Relaxed structures from a DFT study of Zn on Co's site at the prismatic ⟨a⟩ edge dislocation in Co (P63/mmc)

They can include metastable forms and reference structures, such as a clean host or a free molecule. Learned potentials proposed many of the starting structures, and made any amorphous part.

The defect in the dipole's cell (Co647Zn, net moment 1070.6 μB), relaxed in RPBE with the first 414 atoms held:
648
Lattice="34.2018 0 0 1.196 26.1624 0 0 0 8.156" pbc="T T T"
Co 23.13 1.136 0.001
Co 25.724 1.114 0.001
Co 20.522 1.218 0.001
Co 28.325 1.156 0.001
Co 30.947 1.248 0.001
Co 17.907 1.325 0.001
Co 15.282 1.448 0.001
Co 33.582 1.363 0.001
Co 2.027 1.491 0.001
Co 4.681 1.609 0.001
Co 12.645 1.569 0.001
Co 7.336 1.68 0.001
Co 10.004 1.654 0.001
Co 21.863 3.33 0.001
Co 24.433 3.286 0.001
Co 27.003 3.29 0.001
Co 29.584 3.343 0.001
Co 19.279 3.416 0.001
Co 32.184 3.433 0.001
Co 0.604 3.548 0.001
Co 16.681 3.523 0.001
Co 14.055 3.643 0.001
Co 3.256 3.677 0.001
Co 5.948 3.788 0.001
Co 8.689 3.794 0.001
Co 11.393 3.764 0.001
Co 20.625 5.539 0.001
Co 23.17 5.476 0.001
Co 25.712 5.454 0
Co 28.258 5.478 0
Co 30.814 5.542 0
Co 18.069 5.632 0.001
Co 33.387 5.639 0
Co 15.489 5.74 0.001
Co 1.791 5.756 0
Co 4.462 5.893 0
Co 12.86 5.859 0.001
Co 7.307 5.96 0.001
Co 10.089 5.976 0.001
Co 16.964 7.889 0.001
Co 34.456 7.896 0.001
Co 14.511 8.026 0.001
Co 2.693 8.055 0.001
Co 12.108 8.194 0.001
Co 5.075 8.252 0.001
Co 7.418 8.374 0.002
Co 9.756 8.363 0.001
Co 1.332 10.203 0.001
Co 15.864 10.191 0.001
Co 13.442 10.341 0.001
Co 3.75 10.373 0.001
Co 6.172 10.517 0.001
Co 11.025 10.488 0.001
Co 8.597 10.565 0.001
Co 2.466 12.515 0.001
Co 14.72 12.501 0.001
Co 4.905 12.645 0.001
Co 12.286 12.629 0.001
Co 7.365 12.718 0.001
Co 9.833 12.71 0.001
Co 3.648 14.791 0.001
Co 13.531 14.785 0.001
Co 6.114 14.875 0.001
Co 8.594 14.902 0.001
Co 11.071 14.87 0.001
Co 2.369 16.935 0.001
Co 14.794 16.94 0.001
Co 4.845 17.024 0.001
Co 12.322 17.026 0.001
Co 7.337 17.072 0.001
Co 9.833 17.072 0.001
Co 1.031 19.062 0.001
Co 16.109 19.079 0.001
Co 3.535 19.158 0.001
Co 6.054 19.223 0.001
Co 8.577 19.248 0.001
Co 11.097 19.229 0.001
Co 13.61 19.169 0.001
Co 2.163 21.256 0.001
Co 4.732 21.344 0.001
Co 14.95 21.284 0.001
Co 7.291 21.399 0.001
Co 9.845 21.406 0.001
Co 12.396 21.365 0.001
Co 18.925 23.246 0.001
Co 32.335 23.191 0.001
Co 34.966 23.315 0.001
Co 3.377 23.429 0.001
Co 16.319 23.366 0.001
Co 5.975 23.517 0.001
Co 11.141 23.542 0.001
Co 13.726 23.47 0.001
Co 8.561 23.56 0.001
Co 30.901 25.236 0.001
Co 20.338 25.301 0.001
Co 17.711 25.425 0.001
Co 33.546 25.354 0.001
Co 1.986 25.481 0.001
Co 15.089 25.548 0.001
Co 4.62 25.599 0.001
Co 12.473 25.646 0.001
Co 7.243 25.683 0.001
Co 9.857 25.705 0.001
Co 21.805 0.52 2.04
Co 24.421 0.459 2.04
Co 27.035 0.479 2.04
Co 19.189 0.621 2.04
Co 29.657 0.562 2.04
Co 16.566 0.744 2.04
Co 32.291 0.679 2.04
Co 0.731 0.806 2.04
Co 3.376 0.924 2.04
Co 13.939 0.867 2.04
Co 6.025 1.021 2.04
Co 8.662 1.047 2.04
Co 11.309 0.97 2.04
Co 23.138 2.623 2.04
Co 25.718 2.604 2.04
Co 28.304 2.644 2.04
Co 20.552 2.698 2.04
Co 30.901 2.732 2.04
Co 17.96 2.802 2.04
Co 33.513 2.845 2.04
Co 15.352 2.922 2.04
Co 1.942 2.969 2.04
Co 12.724 3.042 2.04
Co 4.597 3.087 2.04
Co 10.064 3.137 2.04
Co 7.308 3.195 2.04
Co 21.884 4.802 2.04
Co 24.435 4.759 2.039
Co 26.988 4.764 2.04
Co 29.547 4.817 2.04
Co 19.329 4.884 2.04
Co 32.116 4.905 2.04
Co 0.498 5.011 2.04
Co 16.766 4.986 2.04
Co 3.113 5.12 2.04
Co 14.178 5.092 2.04
Co 5.794 5.2 2.04
Co 8.76 5.176 2.04
Co 11.54 5.184 2.04
Co 18.172 7.089 2.04
Co 33.251 7.098 2.04
Co 1.523 7.213 2.04
Co 15.695 7.195 2.04
Co 3.937 7.349 2.04
Co 13.263 7.314 2.04
Co 10.896 7.438 2.04
Co 6.281 7.463 2.041
Co 8.582 7.479 2.041
Co 17.037 9.339 2.04
Co 34.367 9.346 2.04
Co 2.593 9.495 2.04
Co 14.605 9.47 2.04
Co 12.192 9.616 2.04
Co 5.001 9.655 2.04
Co 9.791 9.741 2.04
Co 7.399 9.761 2.041
Co 1.31 11.644 2.04
Co 15.879 11.634 2.04
Co 3.734 11.798 2.04
Co 13.454 11.774 2.04
Co 6.161 11.919 2.04
Co 11.028 11.897 2.04
Co 8.596 11.958 2.04
Co 14.705 13.942 2.04
Co 2.472 13.952 2.04
Co 4.911 14.076 2.04
Co 7.362 14.142 2.04
Co 9.819 14.136 2.04
Co 12.267 14.062 2.04
Co 3.635 16.233 2.04
Co 13.528 16.227 2.04
Co 6.105 16.314 2.04
Co 8.584 16.34 2.04
Co 11.061 16.309 2.04
Co 2.308 18.386 2.04
Co 14.834 18.39 2.04
Co 4.811 18.475 2.04
Co 7.321 18.523 2.04
Co 9.83 18.522 2.04
Co 12.336 18.475 2.04
Co 16.21 20.536 2.04
Co 35.093 20.521 2.04
Co 3.465 20.619 2.04
Co 13.654 20.628 2.04
Co 6.022 20.685 2.04
Co 8.568 20.71 2.04
Co 11.11 20.689 2.04
Co 17.597 22.646 2.04
Co 33.674 22.612 2.04
Co 2.094 22.727 2.04
Co 4.695 22.818 2.04
Co 12.416 22.836 2.04
Co 14.999 22.752 2.04
Co 7.276 22.873 2.04
Co 9.846 22.879 2.04
Co 18.995 24.721 2.04
Co 32.25 24.669 2.04
Co 16.37 24.843 2.04
Co 34.897 24.797 2.04
Co 3.33 24.912 2.04
Co 5.953 25.005 2.04
Co 8.555 25.049 2.04
Co 11.148 25.03 2.04
Co 13.756 24.95 2.04
Co 23.13 1.136 4.079
Co 25.724 1.114 4.079
Co 20.522 1.218 4.079
Co 28.325 1.156 4.079
Co 30.947 1.248 4.079
Co 17.907 1.325 4.079
Co 15.282 1.448 4.079
Co 33.582 1.363 4.079
Co 2.027 1.491 4.079
Co 4.681 1.609 4.079
Co 12.645 1.569 4.079
Co 7.336 1.68 4.079
Co 10.004 1.654 4.079
Co 21.863 3.33 4.079
Co 24.433 3.286 4.079
Co 27.003 3.29 4.079
Co 29.584 3.343 4.079
Co 19.279 3.416 4.079
Co 32.184 3.433 4.079
Co 0.604 3.548 4.078
Co 16.681 3.523 4.079
Co 14.055 3.643 4.079
Co 3.256 3.677 4.079
Co 5.948 3.788 4.079
Co 8.689 3.794 4.079
Co 11.393 3.764 4.079
Co 20.625 5.539 4.079
Co 23.17 5.476 4.079
Co 25.712 5.454 4.078
Co 28.258 5.478 4.078
Co 30.814 5.542 4.078
Co 18.069 5.632 4.079
Co 33.387 5.639 4.078
Co 15.489 5.74 4.079
Co 1.791 5.756 4.078
Co 4.462 5.893 4.078
Co 12.86 5.859 4.079
Co 7.307 5.96 4.079
Co 10.089 5.976 4.079
Co 16.964 7.889 4.079
Co 34.456 7.897 4.079
Co 14.511 8.026 4.079
Co 2.693 8.055 4.079
Co 12.108 8.194 4.079
Co 5.075 8.252 4.079
Co 7.418 8.374 4.08
Co 9.756 8.363 4.079
Co 1.332 10.203 4.079
Co 15.864 10.191 4.079
Co 13.442 10.341 4.079
Co 3.75 10.373 4.079
Co 6.172 10.517 4.079
Co 11.025 10.488 4.079
Co 8.597 10.565 4.079
Co 2.466 12.515 4.079
Co 14.72 12.501 4.079
Co 4.905 12.645 4.079
Co 12.286 12.629 4.079
Co 7.365 12.718 4.079
Co 9.833 12.71 4.079
Co 3.648 14.791 4.079
Co 13.531 14.785 4.079
Co 6.114 14.875 4.079
Co 8.594 14.902 4.079
Co 11.071 14.87 4.079
Co 2.369 16.935 4.079
Co 14.794 16.94 4.079
Co 4.845 17.024 4.079
Co 12.322 17.026 4.079
Co 7.337 17.072 4.079
Co 9.833 17.072 4.079
Co 1.031 19.062 4.079
Co 16.109 19.079 4.079
Co 3.535 19.158 4.079
Co 6.054 19.223 4.079
Co 8.577 19.248 4.079
Co 11.097 19.229 4.079
Co 13.61 19.169 4.079
Co 2.163 21.256 4.079
Co 4.732 21.344 4.079
Co 14.95 21.284 4.079
Co 7.291 21.399 4.079
Co 9.845 21.406 4.079
Co 12.396 21.365 4.079
Co 18.925 23.246 4.079
Co 32.335 23.191 4.079
Co 34.966 23.315 4.079
Co 3.377 23.429 4.079
Co 16.319 23.366 4.079
Co 5.975 23.517 4.079
Co 11.141 23.542 4.079
Co 13.726 23.47 4.079
Co 8.561 23.56 4.079
Co 30.901 25.236 4.079
Co 20.338 25.301 4.079
Co 17.711 25.425 4.079
Co 33.546 25.354 4.079
Co 1.986 25.481 4.079
Co 15.089 25.548 4.079
Co 4.62 25.599 4.079
Co 12.473 25.646 4.079
Co 7.243 25.683 4.079
Co 9.857 25.705 4.079
Co 21.805 0.52 6.118
Co 24.421 0.459 6.118
Co 27.035 0.479 6.118
Co 19.189 0.621 6.118
Co 29.657 0.562 6.118
Co 16.566 0.744 6.118
Co 32.291 0.679 6.118
Co 0.731 0.806 6.118
Co 3.376 0.924 6.118
Co 13.939 0.867 6.118
Co 6.025 1.021 6.118
Co 8.662 1.047 6.118
Co 11.309 0.97 6.118
Co 23.138 2.623 6.118
Co 25.718 2.604 6.118
Co 28.304 2.644 6.118
Co 20.552 2.698 6.118
Co 30.901 2.732 6.118
Co 17.96 2.802 6.118
Co 33.513 2.845 6.118
Co 15.352 2.922 6.118
Co 1.942 2.969 6.118
Co 12.724 3.042 6.118
Co 4.597 3.087 6.118
Co 10.064 3.137 6.118
Co 7.308 3.195 6.118
Co 21.884 4.802 6.118
Co 24.435 4.759 6.117
Co 26.988 4.764 6.118
Co 29.547 4.817 6.118
Co 19.329 4.884 6.118
Co 32.116 4.905 6.118
Co 0.498 5.011 6.118
Co 16.766 4.986 6.118
Co 3.113 5.12 6.118
Co 14.178 5.092 6.118
Co 5.794 5.2 6.118
Co 8.76 5.176 6.118
Co 11.54 5.184 6.118
Co 18.172 7.089 6.118
Co 33.251 7.098 6.118
Co 1.523 7.213 6.118
Co 15.695 7.195 6.118
Co 3.937 7.349 6.118
Co 13.263 7.314 6.118
Co 10.896 7.438 6.118
Co 6.281 7.463 6.119
Co 8.582 7.479 6.119
Co 17.037 9.339 6.118
Co 34.367 9.346 6.118
Co 2.593 9.495 6.118
Co 14.605 9.47 6.118
Co 12.192 9.616 6.118
Co 5.001 9.655 6.118
Co 9.791 9.741 6.118
Co 7.399 9.761 6.119
Co 1.31 11.644 6.118
Co 15.879 11.634 6.118
Co 3.734 11.798 6.118
Co 13.454 11.774 6.118
Co 6.161 11.919 6.118
Co 11.028 11.897 6.118
Co 8.596 11.958 6.118
Co 14.705 13.942 6.118
Co 2.472 13.952 6.118
Co 4.911 14.076 6.118
Co 7.362 14.142 6.118
Co 9.819 14.136 6.118
Co 12.267 14.062 6.118
Co 3.635 16.233 6.118
Co 13.528 16.227 6.118
Co 6.105 16.314 6.118
Co 8.584 16.34 6.118
Co 11.061 16.309 6.118
Co 2.308 18.386 6.118
Co 14.834 18.39 6.118
Co 4.811 18.475 6.118
Co 7.321 18.523 6.118
Co 9.83 18.522 6.118
Co 12.336 18.475 6.118
Co 16.21 20.536 6.118
Co 35.093 20.521 6.118
Co 3.465 20.619 6.118
Co 13.654 20.628 6.118
Co 6.022 20.685 6.118
Co 8.568 20.71 6.118
Co 11.11 20.689 6.118
Co 17.597 22.646 6.118
Co 33.674 22.612 6.118
Co 2.094 22.727 6.118
Co 4.695 22.818 6.118
Co 12.416 22.836 6.118
Co 14.999 22.752 6.118
Co 7.276 22.873 6.118
Co 9.846 22.879 6.118
Co 18.995 24.721 6.118
Co 32.25 24.669 6.118
Co 16.37 24.843 6.118
Co 34.897 24.797 6.118
Co 3.33 24.912 6.118
Co 5.953 25.005 6.118
Co 8.555 25.049 6.118
Co 11.148 25.03 6.118
Co 13.756 24.95 6.118
Co 24.45 7.639 0.001
Co 26.961 7.637 0
Co 21.944 7.689 0
Co 29.472 7.684 0
Co 19.447 7.778 0.001
Co 31.973 7.774 0
Co 28.179 9.844 0.001
Co 20.754 9.941 0.001
Co 23.22 9.853 0.001
Co 30.648 9.928 0.001
Co 18.301 10.056 0.001
Co 33.101 10.05 0.001
Co 22.017 12.107 -0.001
Co 19.579 12.227 0.001
Co 31.811 12.207 0.001
Co 17.148 12.363 0.001
Co 34.24 12.359 0.001
Co 28.12 14.244 0.009
Co 23.258 14.273 0.01
Co 20.832 14.397 0
Co 30.548 14.362 0
Co 18.405 14.535 0.001
Co 32.973 14.515 0.001
Co 1.202 14.666 0.001
Co 15.973 14.668 0.001
Co 19.678 16.699 0.002
Co 31.692 16.663 0.002
Co 17.245 16.83 0.001
Co 34.119 16.814 0
Co 30.351 18.812 0
Co 21.019 18.857 0
Co 32.762 18.947 0.001
Co 18.586 18.973 0.001
Co 22.733 20.987 0
Co 25.5 20.995 0.003
Co 28.483 20.969 0.001
Co 31.165 21.041 0.001
Co 20.097 21.077 0.001
Co 33.781 21.149 0.001
Co 17.512 21.183 0.001
Co 24.207 23.035 0
Co 26.965 22.967 0.001
Co 21.55 23.129 0.001
Co 29.681 23.076 0.001
Co 25.615 25.118 0.001
Co 28.252 25.141 0.001
Co 22.966 25.199 0.001
Co 23.182 6.934 2.04
Co 25.704 6.914 2.039
Co 28.228 6.937 2.039
Co 20.67 6.997 2.04
Co 30.747 7.003 2.039
Co 21.956 9.136 2.04
Co 24.446 9.088 2.039
Co 26.946 9.087 2.039
Co 29.44 9.133 2.039
Co 19.487 9.227 2.04
Co 31.915 9.224 2.04
Co 25.689 11.245 2.039
Co 23.209 11.292 2.039
Co 28.171 11.283 2.039
Co 20.751 11.383 2.04
Co 30.636 11.368 2.039
Co 18.31 11.501 2.04
Co 33.082 11.494 2.04
Co 24.442 13.416 2.039
Co 26.927 13.407 2.039
Co 21.994 13.537 2.039
Co 29.381 13.512 2.039
Co 31.818 13.645 2.04
Co 19.564 13.669 2.04
Co 17.135 13.806 2.04
Co 34.246 13.8 2.04
Zn 25.684 15.584 2.039
Co 23.234 15.695 2.039
Co 28.136 15.656 2.039
Co 20.841 15.831 2.04
Co 30.534 15.786 2.039
Co 18.416 15.979 2.04
Co 32.955 15.956 2.04
Co 1.183 16.109 2.04
Co 15.981 16.113 2.04
Co 24.531 17.831 2.039
Co 26.872 17.811 2.039
Co 29.213 17.913 2.039
Co 22.177 17.984 2.039
Co 19.772 18.144 2.04
Co 31.592 18.103 2.04
Co 17.317 18.279 2.04
Co 34.03 18.262 2.04
Co 24.175 20.2 2.04
Co 26.969 20.215 2.039
Co 21.412 20.313 2.04
Co 29.814 20.27 2.04
Co 18.787 20.429 2.04
Co 32.487 20.404 2.04
Co 22.878 22.408 2.04
Co 25.583 22.377 2.04
Co 28.328 22.378 2.04
Co 20.22 22.527 2.04
Co 31.021 22.484 2.04
Co 24.27 24.515 2.04
Co 26.941 24.485 2.04
Co 21.63 24.601 2.04
Co 29.597 24.554 2.04
Co 24.45 7.639 4.078
Co 26.961 7.637 4.078
Co 21.944 7.689 4.079
Co 29.472 7.684 4.079
Co 19.447 7.778 4.079
Co 31.973 7.774 4.079
Co 25.698 9.816 4.08
Co 28.179 9.844 4.078
Co 20.754 9.941 4.078
Co 23.22 9.853 4.078
Co 30.648 9.928 4.078
Co 18.301 10.056 4.079
Co 33.101 10.051 4.079
Co 24.463 12.016 4.08
Co 26.922 12.008 4.08
Co 22.017 12.107 4.08
Co 29.372 12.085 4.08
Co 19.579 12.227 4.079
Co 31.811 12.207 4.078
Co 17.148 12.363 4.079
Co 34.24 12.359 4.079
Co 25.689 14.182 4.117
Co 28.12 14.244 4.07
Co 23.258 14.273 4.069
Co 20.832 14.397 4.079
Co 30.548 14.362 4.079
Co 18.405 14.535 4.079
Co 32.973 14.515 4.079
Co 1.202 14.666 4.079
Co 15.973 14.668 4.079
Co 24.491 16.439 4.107
Co 26.888 16.415 4.108
Co 29.286 16.507 4.081
Co 22.089 16.558 4.082
Co 19.678 16.699 4.078
Co 31.692 16.663 4.078
Co 17.245 16.83 4.079
Co 34.119 16.814 4.079
Co 23.389 18.737 4.08
Co 25.707 18.699 4.096
Co 28.01 18.706 4.081
Co 30.351 18.812 4.079
Co 21.019 18.857 4.079
Co 32.762 18.947 4.078
Co 18.586 18.973 4.079
Co 22.733 20.987 4.079
Co 25.501 20.995 4.077
Co 28.482 20.969 4.079
Co 31.165 21.041 4.079
Co 20.097 21.077 4.079
Co 33.781 21.149 4.079
Co 17.512 21.183 4.079
Co 24.207 23.035 4.079
Co 26.965 22.968 4.079
Co 21.55 23.129 4.079
Co 29.681 23.076 4.079
Co 25.615 25.119 4.079
Co 28.252 25.141 4.079
Co 22.966 25.199 4.079
Co 23.182 6.935 6.118
Co 25.704 6.914 6.117
Co 28.228 6.938 6.117
Co 20.67 6.997 6.118
Co 30.747 7.003 6.117
Co 21.958 9.139 6.118
Co 24.447 9.089 6.117
Co 26.946 9.088 6.117
Co 29.439 9.135 6.117
Co 19.488 9.228 6.118
Co 31.914 9.225 6.118
Co 23.21 11.292 6.117
Co 25.688 11.255 6.117
Co 28.171 11.283 6.117
Co 20.752 11.383 6.118
Co 30.635 11.369 6.117
Co 18.31 11.501 6.118
Co 33.081 11.494 6.118
Co 24.447 13.447 6.117
Co 26.92 13.437 6.117
Co 22 13.541 6.117
Co 29.375 13.517 6.117
Co 31.818 13.644 6.118
Co 19.564 13.668 6.118
Co 17.136 13.806 6.118
Co 34.245 13.8 6.118
Co 25.686 15.595 6.117
Co 28.113 15.645 6.117
Co 23.256 15.681 6.117
Co 20.84 15.83 6.117
Co 30.536 15.785 6.117
Co 18.418 15.979 6.118
Co 32.953 15.955 6.118
Co 1.183 16.109 6.118
Co 15.981 16.112 6.118
Co 24.525 17.805 6.117
Co 26.873 17.792 6.117
Co 29.217 17.907 6.117
Co 22.172 17.98 6.117
Co 19.77 18.144 6.118
Co 31.595 18.103 6.118
Co 17.317 18.28 6.118
Co 34.03 18.263 6.118
Co 24.184 20.19 6.117
Co 26.962 20.21 6.118
Co 21.414 20.312 6.118
Co 29.81 20.267 6.118
Co 18.788 20.429 6.118
Co 32.486 20.404 6.118
Co 22.881 22.406 6.118
Co 25.584 22.372 6.118
Co 28.327 22.377 6.118
Co 20.22 22.527 6.118
Co 31.02 22.483 6.118
Co 24.271 24.515 6.118
Co 26.94 24.484 6.118
Co 21.63 24.6 6.118
Co 29.596 24.553 6.118
Co 25.689 14.181 8.117
Co 24.491 16.439 8.127
Co 26.888 16.415 8.126
Co 25.707 18.699 8.139
Co 25.698 9.816 8.155
Co 24.463 12.016 8.154
Co 26.922 12.008 8.154
Co 29.372 12.085 8.155
Co 29.286 16.507 8.154
Co 22.089 16.558 8.153
Co 23.389 18.737 8.155
Co 28.01 18.706 8.153
